Relaxed point defects in Tm5Zn2Te2 (Cmce)

Each is one defect in a periodic cell, named by the atoms that it adds and removes. Nearby atoms may have rearranged, and its site needn't be the most stable one. Unless it was free, the lattice is the bulk crystal's, which may come from another functional.

One Te vacancy (Te11Tm30Zn12), relaxed in r2SCAN+rVV10:
53
Lattice="0 7.7219 -7.6935 7.5371 -11.5828 0 -7.5371 -11.5828 0" pbc="T T T"
Te -3.116 -0.037 -7.666
Tm -0.002 -0.002 -7.684
Te 3.11 -0.003 -7.688
Zn 0.001 -12.557 -6.746
Zn 0 -4.844 -6.736
Zn 0.015 2.895 -6.728
Tm -1.878 -10.286 -6.429
Tm 1.883 -10.306 -6.436
Tm 5.663 -6.434 -6.42
Tm -5.62 -6.34 -6.432
Tm -1.886 -2.622 -6.444
Tm 1.87 -2.589 -6.426
Tm 1.884 -14.156 -5.165
Tm -1.888 -14.152 -5.127
Tm -1.873 -6.429 -5.133
Tm 1.872 -6.442 -5.116
Tm -1.86 1.279 -5.102
Tm 1.873 1.277 -5.113
Zn 0.007 -16.409 -4.812
Zn -0.002 -8.703 -4.809
Zn -0.004 -0.999 -4.801
Tm -0.003 -11.592 -3.867
Te -3.123 -3.867 -3.869
Te 3.108 -3.864 -3.854
Te -3.123 -11.577 -3.824
Te 3.108 -11.58 -3.839
Tm -7.507 -7.722 -3.847
Te -4.416 -7.722 -3.847
Te 4.438 -7.722 -3.847
Tm -0.003 -3.852 -3.826
Zn -0.004 -14.445 -2.892
Zn -0.002 -6.741 -2.884
Zn 0.007 0.966 -2.881
Tm -1.86 -16.723 -2.591
Tm 1.873 -16.721 -2.581
Tm -1.873 -9.015 -2.56
Tm 1.872 -9.001 -2.578
Tm -1.888 -1.292 -2.567
Tm 1.884 -1.288 -2.528
Tm 1.87 -12.855 -1.268
Tm -5.62 -9.104 -1.262
Tm 5.663 -9.01 -1.273
Tm -1.878 -5.157 -1.264
Tm 1.883 -5.138 -1.258
Tm -1.886 -12.822 -1.25
Zn 0.015 -18.339 -0.965
Zn 0 -10.6 -0.958
Zn 0.001 -2.887 -0.948
Te -3.116 -15.407 -0.028
Tm -0.002 -15.441 -0.01
Te 3.11 -15.441 -0.006
Tm -7.511 -11.583 0
Te 4.429 -11.583 0
